Relaxed point defects in CdBe4Te5 (I-4)

Each is one defect in a periodic cell, named by the atoms that it adds and removes. Nearby atoms may have rearranged, and its site needn't be the most stable one. Unless it was free, the lattice is the bulk crystal's, which may come from another functional.

One Te vacancy (Be20Cd5Te24, charge +2), loosely relaxed in r2SCAN+rVV10:
49
Lattice="0 9.156 -5.8299 9.156 0 -5.8299 -4.578 -4.578 -8.7449" pbc="T T T"
Be 1.724 3.67 -17.478
Te 2.549 5.573 -16.178
Te 4.539 0.031 -16.092
Te 1.021 1.981 -15.859
Be 2.81 0.948 -14.56
Be -0.892 2.768 -14.581
Cd 4.577 4.617 -14.53
Te 2.027 -1.04 -13.347
Te -1.981 1.006 -13.307
Te 0.025 4.544 -13.123
Te 3.561 2.588 -12.943
Te 5.608 6.588 -12.909
Cd 0.012 -0.001 -11.663
Be -3.65 1.78 -11.721
Be 5.462 1.778 -11.695
Be 3.672 7.381 -11.657
Be 1.803 3.644 -11.623
Be 7.391 5.485 -11.64
Be 3.22 -1.579 -11.403
Be -1.374 5.235 -11.344
Te 6.567 3.552 -10.411
Te 2.598 5.593 -10.386
Te -2.615 3.527 -10.345
Te 4.587 -0.014 -10.229
Te -1.034 -2.028 -9.989
Te 1.017 1.978 -10.011
Te -1.029 7.176 -10.036
Te 8.135 7.194 -9.989
Be -2.629 -0.53 -9.126
Be 8.248 2.81 -8.815
Be 0.936 6.335 -8.765
Be 0.908 -2.792 -8.694
Be 6.315 -0.936 -8.726
Be 2.807 0.912 -8.718
Be -0.887 2.803 -8.72
Cd 4.587 4.558 -8.749
Te 2.02 -1.023 -7.465
Te 7.115 1.07 -7.514
Te 2.055 8.134 -7.492
Te -1.986 1 -7.446
Te 0.007 4.593 -7.282
Te 3.561 2.586 -7.11
Cd -0.165 8.854 -6.111
Cd 0.047 -0.014 -5.839
Be 5.448 1.749 -5.841
Be 1.773 3.66 -5.832
Te 4.571 0.004 -4.375
Te 1.015 2.001 -4.203
Be 2.795 0.925 -2.938

One Te vacancy (Be20Cd5Te24, charge -2, atomic moments summing to 0.9 μB), relaxed in r2SCAN+rVV10:
49
Lattice="0 9.156 -5.8299 9.156 0 -5.8299 -4.578 -4.578 -8.7449" pbc="T T T"
Be 1.814 3.586 -17.581
Te 2.522 5.541 -16.235
Te 4.529 -0.008 -16.134
Te 0.991 1.965 -15.91
Be -0.99 2.79 -14.693
Be 2.775 0.859 -14.622
Cd 4.56 4.559 -14.634
Te 1.97 -1.069 -13.354
Te -2.032 0.985 -13.355
Te -0.009 4.503 -13.146
Te 3.556 2.542 -12.984
Te 5.582 6.527 -12.968
Cd 5.6 -2.599 -12.933
Be -3.784 1.775 -11.788
Be 3.588 -1.834 -11.684
Cd -0.038 -0.068 -11.732
Be 5.475 1.719 -11.707
Be 1.769 3.624 -11.681
Be -1.771 5.37 -11.671
Be 3.658 7.339 -11.703
Be 7.411 5.538 -11.616
Te -2.609 3.479 -10.411
Te 6.575 3.522 -10.427
Te 2.56 5.571 -10.394
Te 4.576 -0.069 -10.235
Te 8.221 7.359 -10.21
Te -1.055 -2.034 -10.072
Te 0.991 1.934 -10.064
Te -1.052 7.092 -10.059
Be -2.878 -0.942 -8.863
Be 0.85 -2.875 -8.784
Be 2.796 0.859 -8.774
Be 8.187 2.695 -8.751
Be -0.937 2.751 -8.773
Cd 4.574 4.522 -8.783
Be 6.385 -0.886 -8.705
Be 0.912 6.396 -8.722
Te 1.965 -1.072 -7.509
Te -2.023 0.93 -7.517
Te 7.337 0.899 -7.362
Te 1.809 8.2 -7.366
Te -0.02 4.546 -7.319
Te 3.563 2.525 -7.144
Be 5.542 1.67 -5.93
Be 1.751 3.612 -5.858
Cd -0.034 -0.07 -5.847
Te 4.552 -0.046 -4.406
Te 0.987 1.937 -4.234
Be 2.752 0.794 -2.902

One Te vacancy (Be20Cd5Te24, charge +1, atomic moments summing to 0.4 μB), loosely relaxed in r2SCAN+rVV10:
49
Lattice="0 9.156 -5.8299 9.156 0 -5.8299 -4.578 -4.578 -8.7449" pbc="T T T"
Be 1.77 3.635 -17.521
Te 2.555 5.561 -16.198
Te 4.524 0.015 -16.111
Te 1.011 1.978 -15.885
Be 2.794 0.932 -14.576
Be -0.934 2.779 -14.644
Cd 4.579 4.602 -14.544
Te 2.013 -1.045 -13.346
Te -1.996 1.002 -13.333
Te 0.004 4.532 -13.139
Te 3.553 2.583 -12.945
Te 5.599 6.571 -12.916
Be -3.7 1.775 -11.751
Cd -0.009 -0.013 -11.684
Be 5.466 1.771 -11.694
Be 3.667 7.371 -11.661
Be 1.785 3.649 -11.626
Be 7.413 5.518 -11.647
Be 3.321 -1.637 -11.47
Be -1.506 5.257 -11.45
Te -2.623 3.499 -10.362
Te 6.579 3.555 -10.418
Te 2.575 5.599 -10.371
Te 4.609 -0.03 -10.222
Te -1.057 7.149 -10.073
Te 8.189 7.281 -10.095
Te -1.037 -2.034 -10.023
Te 1.01 1.962 -10.021
Be -2.719 -0.675 -9.053
Be 8.217 2.76 -8.792
Cd 4.584 4.545 -8.768
Be 0.894 -2.808 -8.721
Be 6.362 -0.936 -8.695
Be 2.807 0.888 -8.736
Be -0.906 2.772 -8.734
Be 0.891 6.356 -8.749
Cd -4.352 -4.144 -8.453
Te 2.003 -1.037 -7.473
Te -2.012 0.957 -7.462
Te 7.24 0.982 -7.431
Te 1.916 8.169 -7.431
Te -0.004 4.568 -7.297
Te 3.574 2.561 -7.127
Be 5.492 1.714 -5.88
Cd 0.026 -0.022 -5.84
Be 1.773 3.639 -5.845
Te 4.571 -0.011 -4.38
Te 1.008 1.982 -4.21
Be 2.777 0.863 -2.925

One Te vacancy (Be20Cd5Te24, charge -1, atomic moments summing to 0.4 μB), relaxed in r2SCAN+rVV10:
49
Lattice="0 9.156 -5.8299 9.156 0 -5.8299 -4.578 -4.578 -8.7449" pbc="T T T"
Be 1.817 3.573 -17.602
Te 2.553 5.541 -16.256
Te 4.496 0.014 -16.172
Te 0.985 1.978 -15.912
Be -0.998 2.787 -14.694
Be 2.774 0.896 -14.633
Cd 4.582 4.561 -14.606
Te 1.998 -1.074 -13.376
Te -2.005 0.968 -13.352
Te -0.039 4.515 -13.141
Te 3.537 2.555 -12.978
Te 5.587 6.533 -12.954
Be -3.775 1.775 -11.813
Cd -0.03 -0.066 -11.712
Be 5.472 1.75 -11.721
Be 1.755 3.639 -11.665
Be 3.659 7.335 -11.691
Be 3.458 -1.714 -11.594
Be -1.784 5.322 -11.583
Be 7.423 5.54 -11.618
Te -2.612 3.436 -10.381
Te 6.573 3.531 -10.432
Te 2.556 5.576 -10.382
Te 4.614 -0.063 -10.247
Te 8.237 7.373 -10.226
Te 1.001 1.93 -10.059
Te -1.056 7.082 -10.051
Te -1.081 -2.04 -10.047
Be -2.925 -0.852 -8.923
Be 0.852 -2.852 -8.768
Be 2.795 0.853 -8.766
Be -0.922 2.736 -8.754
Be 8.177 2.686 -8.769
Cd 4.575 4.528 -8.785
Be 6.405 -0.905 -8.687
Be 0.911 6.381 -8.711
Te 1.972 -1.071 -7.503
Te -2.031 0.925 -7.508
Te 7.346 0.894 -7.364
Te 1.798 8.201 -7.358
Cd -3.453 -2.726 -7.298
Te -0.017 4.536 -7.313
Te 3.578 2.521 -7.148
Be 5.538 1.638 -5.938
Be 1.76 3.601 -5.861
Cd -0.033 -0.077 -5.839
Te 4.55 -0.049 -4.394
Te 0.987 1.936 -4.236
Be 2.738 0.785 -2.901

One Te vacancy (Be20Cd5Te24, charge -3, atomic moments summing to 0.5 μB), loosely relaxed in r2SCAN+rVV10:
49
Lattice="0 9.156 -5.8299 9.156 0 -5.8299 -4.578 -4.578 -8.7449" pbc="T T T"
Be 1.82 3.608 -17.579
Te 2.518 5.576 -16.252
Te 4.511 0.03 -16.176
Te 0.985 1.98 -15.911
Be -0.98 2.807 -14.662
Cd 4.562 4.558 -14.675
Be 2.776 0.866 -14.641
Te 1.977 -1.06 -13.372
Te -2.022 0.988 -13.341
Te -0.017 4.503 -13.102
Te 3.568 2.543 -12.993
Te 5.577 6.529 -12.981
Cd 5.697 -2.606 -12.948
Be 3.671 -1.838 -11.766
Be -3.793 1.802 -11.8
Cd -0.03 -0.122 -11.726
Be 5.494 1.72 -11.723
Be 1.773 3.616 -11.691
Be 3.655 7.34 -11.706
Be -1.877 5.356 -11.645
Be 7.412 5.55 -11.621
Te -2.578 3.431 -10.372
Te 6.574 3.531 -10.434
Te 2.559 5.571 -10.39
Te 4.599 -0.078 -10.258
Te 8.213 7.39 -10.235
Te 0.999 1.918 -10.072
Te -1.105 -2.013 -10.028
Te -1.032 7.054 -10.027
Be 0.819 -2.89 -8.778
Be -3.034 -0.972 -8.81
Be 2.811 0.845 -8.795
Be 8.19 2.714 -8.757
Cd 4.58 4.531 -8.78
Be 6.407 -0.889 -8.722
Be -0.924 2.707 -8.742
Be 0.923 6.41 -8.697
Te 1.959 -1.074 -7.51
Te -2.024 0.905 -7.517
Te 7.328 0.912 -7.381
Te -0.008 4.545 -7.311
Te 1.825 8.21 -7.345
Te 3.563 2.523 -7.152
Be 5.547 1.682 -5.932
Cd -0.065 -0.102 -5.834
Be 1.756 3.618 -5.849
Te 4.548 -0.039 -4.404
Te 0.989 1.933 -4.237
Be 2.755 0.818 -2.874

One Be vacancy (Be19Cd5Te25, charge -2), loosely relaxed in r2SCAN+rVV10:
49
Lattice="0 9.156 -5.8299 9.156 0 -5.8299 -4.578 -4.578 -8.7449" pbc="T T T"
Be 1.788 3.678 -17.491
Te 2.6 5.613 -16.229
Te 4.598 0.024 -16.027
Te 1.013 1.993 -15.873
Be 2.804 0.923 -14.566
Be -0.921 2.807 -14.613
Cd 4.615 4.692 -14.517
Te 1.976 -1.006 -13.321
Te -1.999 1.018 -13.305
Te 0.006 4.566 -13.143
Te 3.563 2.617 -12.973
Te 5.602 -2.581 -12.926
Te 5.651 6.633 -12.908
Be 3.666 -1.694 -11.667
Cd 0.01 0.001 -11.663
Be 5.43 1.735 -11.654
Be -3.671 1.795 -11.664
Be 1.775 3.662 -11.66
Be 3.727 7.331 -11.679
Be -1.714 5.515 -11.62
Be 7.31 5.474 -11.627
Te 6.597 3.522 -10.369
Te -2.596 3.576 -10.379
Te 2.595 5.582 -10.379
Te 4.569 0.001 -10.211
Te -1.01 -1.99 -10.024
Te 0.988 2.006 -10.021
Te -1.063 7.137 -9.978
Te 8.158 7.179 -10.035
Be 0.93 -2.805 -8.762
Be 2.818 0.882 -8.797
Cd 4.59 4.538 -8.759
Be 0.868 6.327 -8.818
Be -2.8 -0.905 -8.71
Be -0.931 2.815 -8.742
Be 8.235 2.779 -8.68
Te 2.002 -1.022 -7.463
Te 7.13 0.996 -7.527
Te 1.964 8.129 -7.476
Te -1.977 1.016 -7.438
Te -0.009 4.576 -7.265
Te 3.547 2.564 -7.114
Cd 9.085 0.074 -5.879
Be 5.538 1.772 -5.897
Cd -0.02 -0.108 -5.768
Be 1.758 3.636 -5.817
Te 4.59 0.012 -4.379
Te 0.999 1.971 -4.185
Be 2.805 0.896 -2.908

One Be vacancy (Be19Cd5Te25, charge -1, atomic moments summing to 0.6 μB), loosely relaxed in r2SCAN+rVV10:
49
Lattice="0 9.156 -5.8299 9.156 0 -5.8299 -4.578 -4.578 -8.7449" pbc="T T T"
Be 1.783 3.673 -17.486
Te 2.609 5.599 -16.211
Te 4.593 0.025 -16.03
Te 1.011 1.987 -15.869
Be 2.811 0.917 -14.56
Be -0.925 2.804 -14.612
Cd 4.624 4.653 -14.531
Te 2.005 -1.011 -13.294
Te -2 1.02 -13.305
Te 0.015 4.557 -13.141
Te 5.6 -2.599 -12.961
Te 3.571 2.589 -12.939
Te 5.627 6.597 -12.914
Be 3.703 -1.751 -11.659
Cd -0.004 -0.002 -11.663
Be -3.67 1.79 -11.67
Be 5.516 1.79 -11.674
Be 3.718 7.333 -11.67
Be 1.781 3.664 -11.644
Be -1.716 5.496 -11.635
Be 7.339 5.492 -11.639
Te -2.586 3.564 -10.388
Te 6.585 3.565 -10.364
Te 2.581 5.586 -10.367
Te 4.547 0.076 -10.25
Te -1.009 -1.995 -10.023
Te 1.005 1.997 -10.019
Te -1.111 7.134 -9.993
Te 8.15 7.181 -10.036
Be 0.927 -2.81 -8.757
Cd 4.573 4.555 -8.751
Be 0.851 6.336 -8.816
Be -2.8 -0.905 -8.724
Be 2.812 0.904 -8.731
Be -0.919 2.815 -8.746
Be 8.229 2.786 -8.685
Te 7.073 1.003 -7.553
Te 2.011 -1.029 -7.463
Te -1.961 1.014 -7.455
Te 1.963 8.131 -7.493
Te -0.011 4.582 -7.28
Te 3.552 2.592 -7.095
Cd 9.08 0.036 -5.905
Be 5.532 1.77 -5.869
Cd -0.011 -0.101 -5.763
Be 1.746 3.651 -5.809
Te 4.588 0.003 -4.376
Te 0.995 1.983 -4.179
Be 2.804 0.901 -2.911

One interstitial Te atom (Be20Cd5Te26, charge -2), loosely relaxed in r2SCAN+rVV10:
51
Lattice="0 9.156 -5.8299 9.156 0 -5.8299 -4.578 -4.578 -8.7449" pbc="T T T"
Be 1.795 3.625 -17.405
Te 4.532 -0.029 -16.072
Te 2.641 5.545 -16.131
Te 1.028 1.951 -15.822
Be -0.899 2.792 -14.608
Be 2.8 0.886 -14.541
Cd 4.815 4.564 -14.443
Te 2.029 -1.05 -13.264
Te -1.862 0.971 -13.246
Te -0.044 4.611 -13.178
Te 5.53 -2.685 -12.961
Te 3.48 2.619 -12.941
Te 5.314 6.912 -12.927
Be -3.756 1.618 -11.877
Be 5.357 1.778 -11.659
Be 1.735 3.825 -11.696
Be -1.815 5.427 -11.687
Be 3.66 -1.832 -11.636
Cd 0.164 0.142 -11.544
Be 6.822 5.466 -11.525
Te -2.763 3.409 -10.699
Te 2.652 5.878 -10.735
Te 4.536 -0.015 -10.216
Te 6.275 3.521 -10.193
Te -1.023 -1.889 -10.052
Te 8.016 7.039 -10.109
Te 1 2.205 -9.953
Te -1.04 7.119 -10.023
Be 1.132 6.617 -8.994
Be -1.244 2.585 -8.939
Be 0.877 -2.791 -8.805
Be 6.349 -0.867 -8.758
Be 2.786 0.982 -8.758
Be 8.171 2.832 -8.787
Be -2.901 -1.011 -8.744
Cd 4.222 4.615 -8.585
Te 1.544 4.696 -7.731
Te 1.767 -0.855 -7.59
Te -1.569 4.498 -7.648
Te -2.202 0.908 -7.492
Te 7.295 0.977 -7.482
Te 2.09 8.282 -7.516
Te 3.795 2.267 -6.951
Be 3.482 -1.363 -5.977
Cd -0.182 0.022 -5.825
Be 5.697 1.618 -5.751
Cd 0.027 8.98 -5.836
Be 2.121 3.586 -5.747
Te 0.948 2.039 -4.267
Te 4.61 0.042 -4.243
Be 2.798 1.075 -2.91

One interstitial Te atom (Be20Cd5Te26, charge -1, atomic moments summing to 0.6 μB), loosely relaxed in r2SCAN+rVV10:
51
Lattice="0 9.156 -5.8299 9.156 0 -5.8299 -4.578 -4.578 -8.7449" pbc="T T T"
Be 1.763 3.624 -17.446
Te 2.567 5.571 -16.184
Te 4.524 -0.026 -16.067
Te 0.999 1.957 -15.841
Be 2.787 0.897 -14.561
Be -0.894 2.82 -14.593
Cd 4.645 4.6 -14.536
Te 2.021 -1.036 -13.285
Te -1.868 1.026 -13.212
Te -0.037 4.616 -13.145
Te 5.345 6.81 -12.973
Te 5.532 -2.69 -12.946
Te 3.492 2.618 -12.947
Be -3.776 1.647 -11.835
Be 3.651 -1.816 -11.655
Be 5.362 1.758 -11.659
Be 1.735 3.783 -11.675
Be -1.81 5.445 -11.661
Cd 0.153 0.105 -11.557
Be 6.863 5.453 -11.519
Te 2.676 5.818 -10.671
Te -2.805 3.453 -10.622
Te 4.528 -0.024 -10.206
Te 6.327 3.498 -10.224
Te 8.018 7.047 -10.111
Te -1.037 -1.894 -10.045
Te 0.979 2.16 -9.955
Te -1 7.145 -10.032
Be 1.163 6.647 -8.968
Be -1.264 2.559 -8.939
Be 0.853 -2.785 -8.793
Be 6.363 -0.885 -8.773
Be 8.19 2.821 -8.78
Be -2.915 -1.016 -8.741
Be 2.777 0.971 -8.745
Cd 4.284 4.599 -8.636
Te 1.428 4.701 -7.657
Te 1.806 -0.89 -7.567
Te -1.41 4.505 -7.627
Te -2.201 0.899 -7.488
Te 7.285 0.966 -7.488
Te 2.103 8.303 -7.506
Te 3.791 2.357 -6.991
Be 3.524 -1.456 -5.984
Cd -0.151 0.051 -5.834
Be 5.688 1.646 -5.786
Cd 0.028 8.996 -5.836
Be 2.139 3.625 -5.688
Te 4.595 0.034 -4.309
Te 0.967 2.054 -4.258
Be 2.811 1.071 -2.928

One interstitial Be atom (Be21Cd5Te25, charge +1, atomic moments summing to 0.5 μB), loosely relaxed in r2SCAN+rVV10:
51
Lattice="0 9.156 -5.8299 9.156 0 -5.8299 -4.578 -4.578 -8.7449" pbc="T T T"
Be 1.754 3.644 -17.489
Te 2.549 5.608 -16.259
Te 4.563 -0.014 -16.027
Te 1.018 1.991 -15.847
Be 2.793 0.899 -14.561
Be -0.898 2.807 -14.584
Cd 4.42 4.539 -14.585
Cd -4.555 4.578 -14.575
Te 1.994 -1.031 -13.308
Te -1.974 1.031 -13.278
Te 0.013 4.577 -13.123
Te 5.577 6.56 -12.952
Te 5.592 -2.578 -12.94
Te 3.55 2.562 -12.917
Be 3.67 -1.76 -11.68
Be -3.736 1.673 -11.722
Be 5.491 1.773 -11.674
Be -1.761 5.505 -11.706
Cd 0.019 -0.014 -11.636
Be 1.763 3.661 -11.642
Be 7.393 5.479 -11.63
Be 3.57 7.42 -11.641
Te -2.61 3.57 -10.394
Te 6.583 3.553 -10.398
Te 2.599 5.59 -10.389
Te 4.579 0.009 -10.207
Te -1.024 -2.001 -10.015
Te 1.023 2 -10.007
Te -0.992 7.175 -10.022
Te 8.134 7.169 -10.038
Be 0.896 -2.814 -8.769
Be -0.895 2.791 -8.751
Be 8.245 2.804 -8.759
Be 0.979 6.357 -8.75
Be -2.809 -0.917 -8.743
Be 6.34 -0.858 -8.74
Be 2.817 0.91 -8.73
Cd 4.595 4.568 -8.741
Be -1.958 5.305 -8.66
Te 1.986 -1.022 -7.5
Te -2.013 1.029 -7.485
Te 7.191 1.018 -7.46
Te 2.01 8.135 -7.458
Te 0.068 4.565 -7.253
Te 3.596 2.57 -7.107
Cd 0.033 0.072 -5.885
Be 5.508 1.746 -5.844
Be 1.903 3.618 -5.728
Te 4.578 -0.018 -4.387
Te 1.029 1.988 -4.165
Be 2.819 0.895 -2.894

Te in place of one Be atom (Be19Cd5Te26, charge +4), loosely relaxed in r2SCAN+rVV10:
50
Lattice="0 9.156 -5.8299 9.156 0 -5.8299 -4.578 -4.578 -8.7449" pbc="T T T"
Be 1.765 3.682 -17.486
Te 2.576 5.631 -16.244
Te 4.618 0.011 -16.028
Te 1.021 2.029 -15.865
Be 2.8 0.877 -14.652
Cd 4.535 4.49 -14.701
Be -0.903 2.772 -14.584
Cd -4.455 4.535 -14.436
Te 1.985 -1.041 -13.389
Te -1.993 1.015 -13.309
Te 0.03 4.548 -13.178
Te 5.661 -2.528 -12.876
Te 3.5 2.51 -12.946
Te 5.505 6.31 -12.713
Be 3.639 -1.802 -11.756
Be 5.598 1.897 -11.806
Cd -0.057 -0.04 -11.674
Be -3.632 1.758 -11.674
Be 1.726 3.647 -11.678
Be -1.746 5.374 -11.724
Be 3.564 7.477 -11.625
Be 7.523 5.466 -11.535
Te 4.305 0.277 -10.491
Te -2.549 3.536 -10.381
Te 6.526 3.589 -10.354
Te 2.538 5.605 -10.426
Te -0.568 6.956 -10.218
Te 0.953 2 -10.071
Te -1.011 -2.007 -10.016
Te 8.15 7.172 -9.97
Be 0.904 -2.814 -8.782
Te 6.355 -0.994 -8.796
Be 8.266 2.884 -8.763
Be -2.778 -0.922 -8.746
Be 2.701 0.99 -8.718
Be -0.912 2.812 -8.741
Cd 4.545 4.6 -8.671
Be 1.04 6.271 -8.528
Te 2.04 -1.021 -7.549
Te -1.957 1.013 -7.502
Te 2.01 8.151 -7.431
Te 7.188 1.252 -7.193
Te -0.002 4.531 -7.237
Te 3.473 2.61 -7.107
Cd 0.095 0.114 -5.923
Be 5.264 1.771 -5.773
Be 1.738 3.659 -5.749
Te 4.532 -0.004 -4.335
Te 0.986 1.982 -4.142
Be 2.782 0.917 -2.868

Te in place of one Be atom (Be19Cd5Te26, charge +3, atomic moments summing to 0.6 μB), loosely relaxed in r2SCAN+rVV10:
50
Lattice="0 9.156 -5.8299 9.156 0 -5.8299 -4.578 -4.578 -8.7449" pbc="T T T"
Be 1.766 3.675 -17.483
Te 2.565 5.637 -16.248
Te 4.614 0.025 -16.023
Te 1.017 2.012 -15.872
Cd 4.522 4.513 -14.701
Be 2.795 0.903 -14.629
Be -0.899 2.78 -14.592
Cd -4.452 4.527 -14.453
Te 1.966 -1.015 -13.368
Te -1.988 1.019 -13.313
Te 0.028 4.552 -13.164
Te 3.513 2.571 -12.97
Te 5.636 -2.533 -12.893
Te 5.487 6.249 -12.661
Be 3.623 -1.795 -11.76
Be 5.548 1.887 -11.796
Cd -0.047 -0.022 -11.658
Be -3.634 1.768 -11.681
Be 1.738 3.652 -11.665
Be -1.758 5.399 -11.73
Be 3.573 7.434 -11.606
Be 7.509 5.429 -11.525
Te 4.279 0.253 -10.484
Te -2.565 3.559 -10.393
Te 2.576 5.569 -10.382
Te 6.566 3.535 -10.342
Te -0.629 6.999 -10.225
Te 0.956 2.007 -10.051
Te -1.013 -2.002 -10.014
Te 8.146 7.166 -9.983
Be 0.901 -2.812 -8.773
Te 6.332 -1.005 -8.768
Be -0.922 2.825 -8.754
Be 8.295 2.874 -8.758
Be -2.786 -0.914 -8.745
Be 2.692 0.977 -8.712
Cd 4.582 4.574 -8.693
Be 1.027 6.274 -8.598
Te 2.035 -1.03 -7.52
Te -1.977 1.029 -7.499
Te 2.013 8.14 -7.451
Te 0.001 4.547 -7.25
Te 7.23 1.25 -7.208
Te 3.501 2.598 -7.111
Cd 0.083 0.128 -5.927
Be 5.31 1.781 -5.778
Be 1.754 3.664 -5.774
Te 4.551 -0.008 -4.349
Te 1.013 1.991 -4.152
Be 2.799 0.911 -2.877

Te in place of one Be atom (Be19Cd5Te26, charge +1, atomic moments summing to 0.6 μB), loosely relaxed in r2SCAN+rVV10:
50
Lattice="0 9.156 -5.8299 9.156 0 -5.8299 -4.578 -4.578 -8.7449" pbc="T T T"
Be 1.781 3.687 -17.483
Te 2.558 5.67 -16.258
Te 4.607 0.029 -16.016
Te 1.023 2.004 -15.894
Cd 4.538 4.615 -14.662
Be 2.789 0.914 -14.609
Be -0.889 2.782 -14.612
Cd -4.547 4.595 -14.532
Te 1.924 -1.003 -13.384
Te -1.978 1.043 -13.288
Te 0.038 4.545 -13.18
Te 3.518 2.627 -13.017
Te 5.613 -2.527 -12.902
Te 5.478 6.193 -12.497
Be 3.581 -1.718 -11.78
Be 5.493 1.911 -11.783
Cd -0.009 -0.009 -11.653
Be 1.755 3.661 -11.656
Be -1.712 5.44 -11.746
Be -3.629 1.795 -11.64
Be 3.597 7.402 -11.551
Be 7.507 5.417 -11.456
Te 4.262 0.274 -10.476
Te -2.562 3.615 -10.386
Te 6.643 3.482 -10.305
Te 2.586 5.546 -10.316
Te -0.63 7.047 -10.255
Te -1.011 -1.977 -9.995
Te 0.934 2.031 -10.022
Te 8.188 7.196 -9.967
Te 6.044 -1.472 -9.037
Be 0.912 -2.794 -8.762
Be -2.8 -0.892 -8.727
Be 2.705 0.987 -8.721
Be 8.299 2.779 -8.667
Be -0.935 2.867 -8.739
Cd 4.635 4.532 -8.725
Be 1.006 6.294 -8.632
Te 2.055 -1.022 -7.489
Te -1.99 1.06 -7.483
Te 7.193 1.059 -7.378
Te 2.006 8.153 -7.442
Te 0.004 4.583 -7.225
Te 3.529 2.594 -7.104
Cd 0.083 0.16 -5.913
Be 5.431 1.757 -5.863
Be 1.786 3.68 -5.771
Te 4.579 0.014 -4.354
Te 1.051 2.009 -4.137
Be 2.833 0.915 -2.87

Cd in place of one Te atom (Be20Cd6Te24, charge +2), loosely relaxed in r2SCAN+rVV10:
50
Lattice="0 9.156 -5.8299 9.156 0 -5.8299 -4.578 -4.578 -8.7449" pbc="T T T"
Be 1.749 3.672 -17.469
Te 2.572 5.584 -16.174
Te 4.54 0.033 -16.072
Te 1.021 1.997 -15.848
Be -0.901 2.792 -14.588
Be 2.808 0.959 -14.548
Cd 4.588 4.617 -14.514
Te 2.016 -1.019 -13.332
Te -1.985 1.019 -13.311
Te 0.017 4.565 -13.118
Te 3.56 2.603 -12.922
Te 5.61 6.595 -12.893
Cd 5.7 -2.462 -12.834
Cd 0.008 0.034 -11.663
Be -3.648 1.785 -11.704
Be 5.47 1.795 -11.677
Be 1.802 3.676 -11.606
Be 7.401 5.508 -11.633
Be 3.676 7.398 -11.643
Be 3.307 -1.61 -11.445
Be -1.496 5.29 -11.429
Te 6.581 3.564 -10.393
Te 2.594 5.62 -10.362
Te -2.609 3.531 -10.336
Te 4.606 -0.009 -10.208
Te -1.005 -2.004 -10.008
Te 1.025 1.998 -10.005
Te -1.04 7.185 -10.041
Te 8.16 7.217 -9.992
Be -2.663 -0.605 -9.064
Be 8.248 2.808 -8.789
Be 0.915 -2.78 -8.695
Be 6.346 -0.927 -8.691
Be 2.796 0.92 -8.7
Be -0.873 2.823 -8.723
Cd 4.589 4.571 -8.742
Be 0.929 6.353 -8.743
Te 2.016 -1.011 -7.453
Te 7.175 1.051 -7.464
Te 2.013 8.171 -7.464
Te -1.996 1.003 -7.448
Te 0.005 4.604 -7.276
Te 3.574 2.59 -7.102
Cd -0.023 9.108 -5.883
Cd 0.047 0.013 -5.825
Be 5.471 1.752 -5.84
Be 1.777 3.667 -5.826
Te 4.583 0.015 -4.36
Te 1.02 2.007 -4.195
Be 2.803 0.925 -2.926

Cd in place of one Te atom (Be20Cd6Te24, charge -2), loosely relaxed in r2SCAN+rVV10:
50
Lattice="0 9.156 -5.8299 9.156 0 -5.8299 -4.578 -4.578 -8.7449" pbc="T T T"
Be 1.857 3.702 -17.545
Te 4.513 0.034 -16.152
Te 2.552 5.652 -16.225
Te 1.051 2.023 -15.911
Be 2.795 0.899 -14.614
Be -0.879 2.805 -14.597
Cd 4.565 4.587 -14.647
Te 1.945 -0.991 -13.34
Te -2.016 1.034 -13.301
Te 0.071 4.512 -13.084
Te 3.593 2.559 -12.968
Te 5.589 6.559 -12.954
Cd 5.667 -2.564 -12.358
Be 3.605 -1.665 -11.687
Cd -0.037 -0.039 -11.677
Be 5.484 1.717 -11.687
Be -3.735 1.858 -11.738
Be 1.818 3.615 -11.651
Be 3.67 7.362 -11.68
Be -1.663 5.367 -11.591
Be 7.442 5.606 -11.628
Te 6.577 3.59 -10.464
Te 2.594 5.571 -10.373
Te -2.542 3.475 -10.315
Te 4.523 0.036 -10.157
Te 8.269 7.462 -10.197
Te -1.021 -2.028 -10.045
Te 1.005 1.944 -10.011
Te -0.966 7.077 -9.935
Cd -4.141 -3.606 -8.929
Be -3.113 -1.309 -8.872
Be 6.343 -0.923 -8.754
Be 8.17 2.801 -8.807
Be 0.884 -2.862 -8.743
Be 2.796 0.93 -8.685
Be -0.959 2.615 -8.694
Cd 4.613 4.558 -8.748
Be 0.949 6.317 -8.676
Te 1.977 -1.037 -7.456
Te -2.115 0.719 -7.467
Te 7.137 1.007 -7.496
Te 2.003 8.122 -7.429
Te -0.018 4.5 -7.266
Te 3.542 2.614 -7.077
Be 5.487 1.775 -5.868
Cd -0.05 -0.097 -5.795
Be 1.75 3.657 -5.777
Te 4.593 -0.01 -4.409
Te 0.99 1.946 -4.19
Be 2.833 0.843 -2.912

Cd in place of one Te atom (Be20Cd6Te24, charge -4), loosely relaxed in r2SCAN+rVV10:
50
Lattice="0 9.156 -5.8299 9.156 0 -5.8299 -4.578 -4.578 -8.7449" pbc="T T T"
Be 1.792 3.633 -17.521
Te 2.502 5.605 -16.267
Te 4.544 0.016 -16.119
Te 0.98 1.996 -15.875
Cd 4.534 4.597 -14.701
Be 2.792 0.873 -14.635
Be -0.935 2.827 -14.567
Cd 4.6 -3.687 -14.147
Te 1.965 -1.043 -13.408
Te -1.993 1.001 -13.271
Te 0.08 4.513 -13.068
Te 3.615 2.545 -12.998
Te 5.569 6.545 -12.978
Be 3.795 -1.991 -12.036
Cd 0.04 -0.11 -11.666
Be 5.511 1.695 -11.708
Be -3.738 1.814 -11.725
Be 1.855 3.625 -11.68
Be 3.651 7.363 -11.698
Be -1.635 5.428 -11.568
Be 7.395 5.524 -11.631
Te -2.549 3.523 -10.366
Te 6.552 3.543 -10.43
Te 2.602 5.588 -10.375
Te 4.525 -0.069 -10.3
Te 1.023 1.977 -10.054
Te 8.162 7.271 -10.146
Te -1.072 -1.98 -10.008
Te -0.909 7.081 -9.883
Be 0.848 -2.88 -8.772
Be 6.32 -0.93 -8.813
Be 2.828 0.919 -8.768
Be 8.182 2.767 -8.768
Be -2.994 -1.019 -8.714
Be -0.892 2.811 -8.739
Cd 4.585 4.531 -8.735
Be 1.024 6.4 -8.594
Te 1.97 -1.043 -7.5
Te -1.979 1.015 -7.535
Te 7.104 0.963 -7.521
Te 1.907 8.211 -7.294
Te 0.037 4.569 -7.248
Te 3.503 2.58 -7.092
Cd -3.078 -2.265 -6.73
Cd -0.123 -0.15 -5.861
Be 5.456 1.749 -5.911
Be 1.75 3.632 -5.747
Te 4.55 -0.018 -4.387
Te 0.963 1.906 -4.191
Be 2.78 0.863 -2.835
